Relaxed crystal structures

In3Se4 (R-3m), relaxed in r2SCAN+rVV10:
{"group": "R-3m", "cell": {"a": 4.164, "c": 40.101}, "sites": [["In", "3a", 0, 0, 0], ["In", "6c", 0, 0, 0.4355], ["Se", "6c", 0, 0, 0.3712], ["Se", "6c", 0, 0, 0.2032]]}

Ta3Se4 (R-3), relaxed in r2SCAN+rVV10:
{"group": "R-3", "cell": {"a": 9.779, "c": 11.583}, "sites": [["Ta", "18f", 0.0232, 0.1775, 0.3856], ["Se", "6c", 0, 0, 0.2113], ["Se", "18f", 0.0099, 0.3761, 0.2445]]}
